Relaxed structures from a DFT study of an adlayer of atomic Cl on Si-terminated IrSi(011) (axes b < a < c)

They can include metastable forms and reference structures, such as a clean host or a free molecule. Learned potentials proposed many of the starting structures, and made any amorphous part.

A slab (Cl18Ir48Si48), relaxed in rev-vdW-DF2 with the first 48 atoms held:
114
Lattice="13.176 0 0 -5.5698 11.9409 0 0 0 22.5" pbc="T T F"
Si 6.923 2.416 6
Si -0.296 2.818 6
Si 2.237 5.401 6
Si 8.194 5.803 6
Si -2.449 8.386 6
Si 3.507 8.788 6
Si 6.04 11.371 6
Si -1.179 11.774 6
Ir 0.398 0.6 6.788
Ir 4.62 2.107 6.788
Ir 8.888 3.585 6.788
Ir -0.066 5.092 6.788
Ir 4.201 6.571 6.788
Ir 8.423 8.078 6.788
Ir -0.485 9.556 6.788
Ir 3.737 11.063 6.788
Ir 6.696 0.194 7.05
Ir 10.963 1.672 7.05
Ir 2.009 3.179 7.05
Ir 6.277 4.657 7.05
Ir -2.677 6.164 7.05
Ir 1.59 7.643 7.05
Ir 5.812 9.15 7.05
Ir -3.096 10.628 7.05
Si 2.703 0.961 7.837
Si 8.66 1.364 7.837
Si 11.193 3.947 7.837
Si 3.973 4.349 7.837
Si 6.506 6.932 7.837
Si -0.713 7.334 7.837
Si 1.82 9.917 7.837
Si 7.777 10.319 7.837
Si 12.434 0.724 8.916
Si 5.215 1.126 8.916
Si 7.747 3.709 8.916
Si 0.528 4.111 8.916
Si 3.061 6.694 8.916
Si 9.018 7.096 8.916
Si -1.625 9.68 8.916
Si 4.331 10.082 8.916
Ir 10.131 0.415 9.704
Ir 1.222 1.894 9.704
Ir 5.444 3.401 9.704
Ir 9.712 4.879 9.704
Ir 0.758 6.386 9.704
Ir 5.025 7.864 9.704
Ir -3.929 9.371 9.704
Ir 0.339 10.849 9.704
Ir 7.516 1.487 9.927
Ir 11.772 2.95 9.913
Ir 2.821 4.482 9.93
Ir 7.11 5.963 9.937
Ir 2.425 8.92 9.903
Ir 6.629 10.443 9.924
Ir 3.303 0.005 9.971
Ir -1.845 7.447 10.014
Si 3.495 2.308 10.743
Si 9.479 2.634 10.726
Si 4.779 5.636 10.735
Si 7.298 8.249 10.722
Si 0.158 8.603 10.71
Si 2.72 11.172 10.745
Si -1.184 5.212 10.775
Si -4.621 11.651 10.784
Si -0.017 2.002 11.784
Si 5.92 2.302 11.776
Si 8.548 4.935 11.776
Si 1.307 5.335 11.84
Si 3.921 8.077 11.8
Si -3.316 8.29 11.818
Si -0.875 10.851 11.793
Si 5.23 11.394 11.801
Ir 1.13 11.905 12.347
Ir 6.232 4.629 12.388
Ir -3.222 10.521 12.398
Ir 10.821 1.74 12.53
Ir 2.019 3.111 12.529
Ir 1.642 7.674 12.462
Ir 5.945 9.18 12.547
Ir 4.098 1.135 12.647
Ir -2.72 6.068 12.667
Ir 7.908 7.183 12.746
Ir 8.261 2.821 12.783
Ir -0.622 4.212 12.829
Ir -1.055 8.581 12.781
Ir 3.713 5.809 12.875
Ir 3.374 10.307 12.92
Ir 7.473 11.838 12.927
Si 8.148 9.493 13.646
Si 0.99 9.816 13.574
Si 10.278 3.783 13.726
Si 5.719 6.775 13.672
Si -0.495 6.416 13.758
Si 1.094 1.589 14.179
Si 9.896 0.298 14.271
Si 3.338 3.896 14.29
Cl -2.299 11.419 14.343
Cl 7.321 0.944 14.352
Cl 7.065 4.012 14.561
Cl 2.411 6.886 14.608
Cl 9.186 6.485 14.68
Cl 4.574 9.198 14.701
Cl 4.591 2.209 14.772
Cl -0.238 3.05 15.06
Cl -1.802 8.676 15.068
Cl 6.318 11.725 15.101
Cl 1.065 9.946 15.638
Cl 8.255 9.394 15.707
Cl 10.084 3.769 15.795
Cl -0.322 6.133 15.805
Cl 5.859 6.634 15.754
Cl 1.643 1.084 16.157
Cl 9.363 0.49 16.321
Cl 2.904 4.311 16.273

A slab (Cl18Ir48Si48), relaxed in rev-vdW-DF2 with the first 48 atoms held:
114
Lattice="13.176 0 0 -5.5698 11.9409 0 0 0 22.5" pbc="T T F"
Si 6.923 2.416 6
Si -0.296 2.818 6
Si 2.237 5.401 6
Si 8.194 5.803 6
Si -2.449 8.386 6
Si 3.507 8.788 6
Si 6.04 11.371 6
Si -1.179 11.774 6
Ir 0.398 0.6 6.788
Ir 4.62 2.107 6.788
Ir 8.888 3.585 6.788
Ir -0.066 5.092 6.788
Ir 4.201 6.571 6.788
Ir 8.423 8.078 6.788
Ir -0.485 9.556 6.788
Ir 3.737 11.063 6.788
Ir 6.696 0.194 7.05
Ir 10.963 1.672 7.05
Ir 2.009 3.179 7.05
Ir 6.277 4.657 7.05
Ir -2.677 6.164 7.05
Ir 1.59 7.643 7.05
Ir 5.812 9.15 7.05
Ir -3.096 10.628 7.05
Si 2.703 0.961 7.837
Si 8.66 1.364 7.837
Si 11.193 3.947 7.837
Si 3.973 4.349 7.837
Si 6.506 6.932 7.837
Si -0.713 7.334 7.837
Si 1.82 9.917 7.837
Si 7.777 10.319 7.837
Si 12.434 0.724 8.916
Si 5.215 1.126 8.916
Si 7.747 3.709 8.916
Si 0.528 4.111 8.916
Si 3.061 6.694 8.916
Si 9.018 7.096 8.916
Si -1.625 9.68 8.916
Si 4.331 10.082 8.916
Ir 10.131 0.415 9.704
Ir 1.222 1.894 9.704
Ir 5.444 3.401 9.704
Ir 9.712 4.879 9.704
Ir 0.758 6.386 9.704
Ir 5.025 7.864 9.704
Ir -3.929 9.371 9.704
Ir 0.339 10.849 9.704
Ir 7.497 1.465 9.941
Ir 11.791 2.965 9.893
Ir 3.331 0.003 9.972
Ir 2.848 4.515 9.984
Ir 7.134 5.993 10.002
Ir -1.84 7.483 9.987
Ir 2.44 8.945 9.961
Ir 6.632 10.459 9.981
Si 3.512 2.284 10.724
Si 9.437 2.664 10.729
Si -1.152 5.211 10.742
Si 4.849 5.64 10.725
Si 0.195 8.619 10.738
Si -4.537 11.605 10.71
Si 7.276 8.311 10.824
Si 2.615 11.225 10.771
Si 0.065 1.985 11.794
Si 6.11 2.355 11.811
Si 8.549 4.931 11.774
Si 1.304 5.476 11.823
Si 3.905 8.028 11.833
Si -3.444 8.278 11.847
Si -0.79 10.912 11.838
Si 5.223 11.355 11.854
Ir 10.855 1.685 12.36
Ir -3.141 10.639 12.425
Ir 2.071 3.157 12.537
Ir -2.575 6.014 12.491
Ir 6.179 4.628 12.551
Ir -1.223 8.63 12.582
Ir 6.762 0.141 12.736
Ir 4.167 1.217 12.729
Ir 3.564 5.751 12.698
Ir 7.898 6.986 12.653
Ir 1.561 7.802 12.67
Ir 7.476 11.764 12.72
Ir 5.938 9.11 12.767
Ir 3.327 10.28 12.809
Ir 8.39 2.88 12.932
Ir -0.437 4.351 12.873
Si 1.907 0.864 13.549
Si 4.238 3.53 13.597
Si 5.626 6.79 13.618
Si 9.025 0.626 13.666
Si -0.525 6.585 13.695
Si 1.193 9.882 13.968
Si 9.74 4.574 14.239
Cl 11.465 2.653 14.394
Cl -3.727 9.756 14.636
Si 7.295 9.777 14.612
Cl 6.967 3.611 14.721
Cl 1.099 3.788 14.68
Cl 2.455 6.726 14.675
Cl -0.875 9.596 14.749
Cl 5.553 0.701 14.772
Cl 4.454 9.421 14.79
Cl 8.59 6.461 14.912
Cl 6.734 11.74 15.209
Cl 2.083 0.875 15.621
Cl 9.156 0.73 15.731
Cl 4.074 3.561 15.668
Cl 5.483 6.518 15.662
Cl -0.605 6.586 15.765
Cl 1.759 9.89 16.009
Cl 10.002 4.299 16.321
Cl 7.225 8.964 16.531

A slab (Cl20Ir48Si48), relaxed in rev-vdW-DF2 with the first 48 atoms held:
116
Lattice="13.176 0 0 -5.5698 11.9409 0 0 0 22.5" pbc="T T F"
Si 6.923 2.416 6
Si -0.296 2.818 6
Si 2.237 5.401 6
Si 8.194 5.803 6
Si -2.449 8.386 6
Si 3.507 8.788 6
Si 6.04 11.371 6
Si -1.179 11.774 6
Ir 0.398 0.6 6.788
Ir 4.62 2.107 6.788
Ir 8.888 3.585 6.788
Ir -0.066 5.092 6.788
Ir 4.201 6.571 6.788
Ir 8.423 8.078 6.788
Ir -0.485 9.556 6.788
Ir 3.737 11.063 6.788
Ir 6.696 0.194 7.05
Ir 10.963 1.672 7.05
Ir 2.009 3.179 7.05
Ir 6.277 4.657 7.05
Ir -2.677 6.164 7.05
Ir 1.59 7.643 7.05
Ir 5.812 9.15 7.05
Ir -3.096 10.628 7.05
Si 2.703 0.961 7.837
Si 8.66 1.364 7.837
Si 11.193 3.947 7.837
Si 3.973 4.349 7.837
Si 6.506 6.932 7.837
Si -0.713 7.334 7.837
Si 1.82 9.917 7.837
Si 7.777 10.319 7.837
Si 12.434 0.724 8.916
Si 5.215 1.126 8.916
Si 7.747 3.709 8.916
Si 0.528 4.111 8.916
Si 3.061 6.694 8.916
Si 9.018 7.096 8.916
Si -1.625 9.68 8.916
Si 4.331 10.082 8.916
Ir 10.131 0.415 9.704
Ir 1.222 1.894 9.704
Ir 5.444 3.401 9.704
Ir 9.712 4.879 9.704
Ir 0.758 6.386 9.704
Ir 5.025 7.864 9.704
Ir -3.929 9.371 9.704
Ir 0.339 10.849 9.704
Ir 11.774 2.931 9.949
Ir 2.819 4.458 9.933
Ir 7.075 5.903 9.943
Ir -1.872 7.435 9.915
Ir 6.613 10.43 9.931
Ir -2.296 11.891 9.899
Ir 7.526 1.507 10.002
Ir 2.414 8.919 9.952
Si 3.511 2.259 10.675
Si 9.513 2.681 10.74
Si -1.155 5.241 10.683
Si 7.284 8.213 10.719
Si 2.675 11.207 10.719
Si -4.629 11.632 10.712
Si 4.843 5.566 10.819
Si 0.107 8.583 10.77
Si -0.964 10.796 11.719
Si -0.139 1.972 11.843
Si 5.936 2.291 11.756
Si 8.45 4.953 11.803
Si 1.407 5.246 11.791
Si 3.917 8.019 11.825
Si -3.384 8.188 11.802
Si 5.129 11.334 11.773
Ir -3.271 10.469 12.325
Ir 1.931 2.904 12.447
Ir -2.656 6.036 12.426
Ir 1.522 7.479 12.434
Ir 1.008 11.795 12.399
Ir 5.917 9.172 12.53
Ir 4.087 1.198 12.648
Ir 10.695 1.716 12.648
Ir 8.103 2.784 12.617
Ir -0.551 4.278 12.682
Ir 7.861 7.181 12.712
Ir 3.313 10.264 12.755
Ir 7.404 11.715 12.826
Ir 3.805 5.957 12.892
Ir -1.065 8.647 12.883
Ir 6.015 4.569 13.046
Si 8.174 9.4 13.648
Si -0.376 6.46 13.67
Si 1.404 1.078 13.924
Si 4.606 2.951 14.095
Si 0.316 10.163 14.063
Si 9.736 0.042 14.271
Cl 7.434 0.867 14.329
Cl -2.548 11.517 14.337
Si 10.691 3.124 14.519
Cl 2.652 3.819 14.619
Cl 10.162 5.25 14.646
Si 5.503 6.338 14.625
Cl 2.412 6.796 14.582
Cl 7.544 3.795 14.684
Cl 5.212 8.544 14.794
Cl -2.377 8.392 14.903
Cl 2.167 9.574 14.898
Cl 6.229 11.671 15.003
Cl -0.496 3.36 15.156
Cl 7.531 6.672 15.323
Cl 8.247 9.662 15.723
Cl -0.22 6.411 15.766
Cl 1.368 1.252 16.035
Cl 5.026 2.331 16.036
Cl -0.292 10.77 15.992
Cl 9.883 2.789 16.415
Cl 3.724 11.68 16.363
Cl 4.734 5.783 16.484

A slab (Cl20Ir48Si48), relaxed in rev-vdW-DF2 with the first 48 atoms held:
116
Lattice="13.176 0 0 -5.5698 11.9409 0 0 0 22.5" pbc="T T F"
Si 6.923 2.416 6
Si -0.296 2.818 6
Si 2.237 5.401 6
Si 8.194 5.803 6
Si -2.449 8.386 6
Si 3.507 8.788 6
Si 6.04 11.371 6
Si -1.179 11.774 6
Ir 0.398 0.6 6.788
Ir 4.62 2.107 6.788
Ir 8.888 3.585 6.788
Ir -0.066 5.092 6.788
Ir 4.201 6.571 6.788
Ir 8.423 8.078 6.788
Ir -0.485 9.556 6.788
Ir 3.737 11.063 6.788
Ir 6.696 0.194 7.05
Ir 10.963 1.672 7.05
Ir 2.009 3.179 7.05
Ir 6.277 4.657 7.05
Ir -2.677 6.164 7.05
Ir 1.59 7.643 7.05
Ir 5.812 9.15 7.05
Ir -3.096 10.628 7.05
Si 2.703 0.961 7.837
Si 8.66 1.364 7.837
Si 11.193 3.947 7.837
Si 3.973 4.349 7.837
Si 6.506 6.932 7.837
Si -0.713 7.334 7.837
Si 1.82 9.917 7.837
Si 7.777 10.319 7.837
Si 12.434 0.724 8.916
Si 5.215 1.126 8.916
Si 7.747 3.709 8.916
Si 0.528 4.111 8.916
Si 3.061 6.694 8.916
Si 9.018 7.096 8.916
Si -1.625 9.68 8.916
Si 4.331 10.082 8.916
Ir 10.131 0.415 9.704
Ir 1.222 1.894 9.704
Ir 5.444 3.401 9.704
Ir 9.712 4.879 9.704
Ir 0.758 6.386 9.704
Ir 5.025 7.864 9.704
Ir -3.929 9.371 9.704
Ir 0.339 10.849 9.704
Ir 7.088 5.9 9.942
Ir -1.862 7.455 9.896
Ir 2.395 8.915 9.928
Ir 6.615 10.423 9.921
Ir -2.291 11.892 9.908
Ir 7.511 1.492 9.987
Ir 11.779 2.982 9.992
Ir 2.826 4.473 9.951
Si 3.52 2.262 10.66
Si 9.472 2.673 10.726
Si -1.153 5.284 10.7
Si 7.314 8.206 10.69
Si 2.674 11.184 10.726
Si -4.597 11.599 10.71
Si 4.875 5.582 10.757
Si 0.072 8.584 10.844
Si 5.118 11.262 11.742
Si -0.111 1.913 11.773
Si 5.953 2.33 11.783
Si 8.471 4.969 11.818
Si 1.332 5.27 11.807
Si 3.844 7.939 11.811
Si -3.339 8.228 11.825
Si -0.957 10.816 11.764
Ir -2.682 6.066 12.328
Ir 1.907 2.938 12.402
Ir 1.57 7.515 12.379
Ir 5.832 9.099 12.448
Ir -3.224 10.477 12.401
Ir 1.015 11.86 12.376
Ir 10.782 1.591 12.491
Ir 4.067 1.218 12.636
Ir -0.701 4.074 12.672
Ir 3.734 5.765 12.699
Ir 7.849 7.224 12.697
Ir 8.338 2.851 12.782
Ir 3.3 10.319 12.816
Ir 7.39 11.643 12.777
Ir 6.081 4.452 13.066
Ir -0.928 8.654 13.11
Si 8.149 9.406 13.598
Si 1.237 1.183 13.857
Si 10.431 3.45 13.956
Si 4.601 2.942 14.098
Si 0.394 10.308 14.103
Si 9.866 0.137 14.226
Cl 7.335 0.977 14.281
Cl 2.671 3.98 14.491
Si 5.257 6.291 14.512
Cl -2.72 11.744 14.486
Cl 9.959 5.536 14.558
Cl 2.025 6.998 14.641
Cl 5.044 8.529 14.678
Cl 7.464 3.793 14.931
Cl -0.264 5.073 14.895
Si -0.159 7.269 14.938
Cl 6.221 11.457 15.005
Cl 2.231 9.812 15.063
Cl -2.171 8.205 15.249
Cl 7.256 6.693 15.263
Cl 8.375 9.545 15.679
Cl 0.76 1.798 15.781
Cl 10.729 2.999 15.973
Cl -0.346 10.962 15.963
Cl 4.826 2.365 16.083
Cl 9.307 0.262 16.295
Cl 4.456 5.824 16.389
Cl 0.222 7.452 16.995

A slab (Cl20Ir48Si48), relaxed in rev-vdW-DF2 with the first 48 atoms held:
116
Lattice="13.176 0 0 -5.5698 11.9409 0 0 0 22.5" pbc="T T F"
Si 6.923 2.416 6
Si -0.296 2.818 6
Si 2.237 5.401 6
Si 8.194 5.803 6
Si -2.449 8.386 6
Si 3.507 8.788 6
Si 6.04 11.371 6
Si -1.179 11.774 6
Ir 0.398 0.6 6.788
Ir 4.62 2.107 6.788
Ir 8.888 3.585 6.788
Ir -0.066 5.092 6.788
Ir 4.201 6.571 6.788
Ir 8.423 8.078 6.788
Ir -0.485 9.556 6.788
Ir 3.737 11.063 6.788
Ir 6.696 0.194 7.05
Ir 10.963 1.672 7.05
Ir 2.009 3.179 7.05
Ir 6.277 4.657 7.05
Ir -2.677 6.164 7.05
Ir 1.59 7.643 7.05
Ir 5.812 9.15 7.05
Ir -3.096 10.628 7.05
Si 2.703 0.961 7.837
Si 8.66 1.364 7.837
Si 11.193 3.947 7.837
Si 3.973 4.349 7.837
Si 6.506 6.932 7.837
Si -0.713 7.334 7.837
Si 1.82 9.917 7.837
Si 7.777 10.319 7.837
Si 12.434 0.724 8.916
Si 5.215 1.126 8.916
Si 7.747 3.709 8.916
Si 0.528 4.111 8.916
Si 3.061 6.694 8.916
Si 9.018 7.096 8.916
Si -1.625 9.68 8.916
Si 4.331 10.082 8.916
Ir 10.131 0.415 9.704
Ir 1.222 1.894 9.704
Ir 5.444 3.401 9.704
Ir 9.712 4.879 9.704
Ir 0.758 6.386 9.704
Ir 5.025 7.864 9.704
Ir -3.929 9.371 9.704
Ir 0.339 10.849 9.704
Ir 7.501 1.49 9.913
Ir -1.374 3 9.931
Ir 7.148 5.992 9.917
Ir -2.256 11.914 9.918
Ir 2.831 4.482 10.007
Ir 2.439 8.948 9.963
Ir 6.625 10.415 9.966
Ir -1.862 7.483 10.089
Si 4.877 5.614 10.648
Si 9.427 2.704 10.739
Si 2.628 11.242 10.712
Si -4.532 11.606 10.694
Si 3.53 2.247 10.756
Si 0.199 8.631 10.752
Si -1.299 5.258 10.894
Si 7.338 8.223 10.865
Si 0.097 1.968 11.786
Si 6.063 2.386 11.839
Si 1.272 5.408 11.795
Si 3.831 7.95 11.765
Si 5.217 11.3 11.814
Si 8.682 4.996 11.867
Si -3.434 8.36 11.919
Si -0.8 10.981 11.881
Ir 10.857 1.632 12.311
Ir 6.234 4.729 12.412
Ir 6.777 0.196 12.467
Ir -3.106 10.709 12.472
Ir 3.574 5.665 12.638
Ir -1.161 8.665 12.612
Ir 5.739 8.984 12.579
Ir 2.03 3.13 12.661
Ir 1.54 7.722 12.668
Ir 7.521 11.786 12.653
Ir 4.161 1.343 12.78
Ir 3.213 10.246 12.781
Ir 8.37 2.789 12.938
Ir -0.494 4.327 12.883
Ir -2.666 6.158 13.013
Ir 7.871 7.146 12.967
Si 9.148 0.546 13.632
Si 4.434 3.561 13.649
Si -0.355 6.537 13.732
Si 5.54 6.74 13.652
Si 1.773 0.952 13.837
Cl 11.502 2.625 14.306
Si 9.555 4.352 14.348
Si 1.442 9.59 14.425
Cl 6.908 10.297 14.492
Cl 2.55 6.574 14.587
Cl 4.261 9.247 14.642
Cl 1.161 3.85 14.727
Cl -3.384 10.141 14.825
Si 8.481 8.449 14.862
Cl -0.683 9.363 14.856
Cl 1.037 11.732 14.852
Cl 7.056 2.662 14.96
Cl 7.823 5.547 15.055
Cl 3.683 0.678 15.163
Cl -2.909 7.215 15.337
Cl 9.677 0.445 15.642
Cl 0.707 0.979 15.693
Cl 4.212 3.77 15.703
Cl 5.333 6.774 15.74
Cl -0.177 6.39 15.83
Cl 10.051 4.078 16.383
Cl 1.923 9.145 16.431
Cl 7.888 8.495 16.852

A slab (Cl21Ir48Si48), relaxed in rev-vdW-DF2 with the first 48 atoms held:
117
Lattice="13.176 0 0 -5.5698 11.9409 0 0 0 22.5" pbc="T T F"
Si 6.923 2.416 6
Si -0.296 2.818 6
Si 2.237 5.401 6
Si 8.194 5.803 6
Si -2.449 8.386 6
Si 3.507 8.788 6
Si 6.04 11.371 6
Si -1.179 11.774 6
Ir 0.398 0.6 6.788
Ir 4.62 2.107 6.788
Ir 8.888 3.585 6.788
Ir -0.066 5.092 6.788
Ir 4.201 6.571 6.788
Ir 8.423 8.078 6.788
Ir -0.485 9.556 6.788
Ir 3.737 11.063 6.788
Ir 6.696 0.194 7.05
Ir 10.963 1.672 7.05
Ir 2.009 3.179 7.05
Ir 6.277 4.657 7.05
Ir -2.677 6.164 7.05
Ir 1.59 7.643 7.05
Ir 5.812 9.15 7.05
Ir -3.096 10.628 7.05
Si 2.703 0.961 7.837
Si 8.66 1.364 7.837
Si 11.193 3.947 7.837
Si 3.973 4.349 7.837
Si 6.506 6.932 7.837
Si -0.713 7.334 7.837
Si 1.82 9.917 7.837
Si 7.777 10.319 7.837
Si 12.434 0.724 8.916
Si 5.215 1.126 8.916
Si 7.747 3.709 8.916
Si 0.528 4.111 8.916
Si 3.061 6.694 8.916
Si 9.018 7.096 8.916
Si -1.625 9.68 8.916
Si 4.331 10.082 8.916
Ir 10.131 0.415 9.704
Ir 1.222 1.894 9.704
Ir 5.444 3.401 9.704
Ir 9.712 4.879 9.704
Ir 0.758 6.386 9.704
Ir 5.025 7.864 9.704
Ir -3.929 9.371 9.704
Ir 0.339 10.849 9.704
Ir 7.525 1.477 9.948
Ir 2.825 4.473 9.889
Ir 2.4 8.905 9.907
Ir 6.617 10.439 9.919
Ir -2.332 11.887 9.944
Ir -1.355 2.966 9.974
Ir 7.106 5.938 9.999
Ir -1.89 7.432 9.966
Si 3.49 2.231 10.735
Si 9.593 2.602 10.738
Si 4.762 5.66 10.725
Si 7.339 8.26 10.683
Si 0.111 8.585 10.677
Si 2.677 11.185 10.689
Si -1.206 5.264 10.756
Si -4.7 11.638 10.982
Si 5.92 2.173 11.732
Si 3.763 7.923 11.732
Si -1.018 10.789 11.718
Si 8.497 4.809 11.787
Si 1.344 5.442 11.804
Si -3.42 8.273 11.85
Si 5.187 11.247 11.782
Si 0.037 2.061 11.856
Ir 0.964 11.846 12.3
Ir 2.064 3.239 12.374
Ir 5.999 4.401 12.377
Ir 5.759 8.932 12.404
Ir 8.167 2.575 12.544
Ir 1.514 7.719 12.46
Ir 10.86 1.482 12.589
Ir 7.903 7.057 12.586
Ir -3.232 10.559 12.565
Ir -2.698 5.944 12.728
Ir -1.137 8.591 12.655
Ir -0.489 4.378 12.766
Ir 3.66 5.857 12.781
Ir 3.162 10.172 12.766
Ir 3.995 1.229 12.86
Ir 0.162 0.23 13.364
Si 0.775 9.812 13.565
Si 9.366 0.212 13.916
Si 4.736 3.156 14.042
Si 1.928 1.467 14.168
Si 4.898 7.427 14.179
Cl 6.555 5.645 14.274
Cl 7.153 0.755 14.393
Si -0.839 6.247 14.357
Cl 6.319 10.045 14.455
Si -4.548 10.125 14.491
Cl -1.808 11.376 14.541
Cl 0.961 3.544 14.587
Si 9.883 4.756 14.635
Cl 1.234 6.906 14.691
Cl 8.431 7.929 14.711
Cl 11.143 3.03 14.824
Cl 8.252 3.378 14.773
Cl 3.49 8.98 14.927
Cl 3.598 4.712 15.077
Cl -1.664 8.114 15.148
Cl 12.662 0.709 15.633
Cl 0.759 10.016 15.65
Cl 5.538 2.663 15.948
Cl 9.617 0.11 15.986
Cl 2.456 1.599 16.203
Cl -0.714 5.413 16.338
Cl 5.418 7.33 16.27
Cl 9.363 5.508 16.512
Cl -4.1 10.224 16.51
